Relaxed crystal structures

Fe5Pt4Ge (P4/m), relaxed in r2SCAN:
{"group": "P4/m", "cell": {"a": 5.933, "c": 3.915}, "sites": [["Ge", "1a", 0, 0, 0], ["Pt", "4j", 0.1978, 0.3884, 0], ["Fe", "1d", 0.5, 0.5, 0.5], ["Fe", "4k", 0.3061, 0.1, 0.5]]}
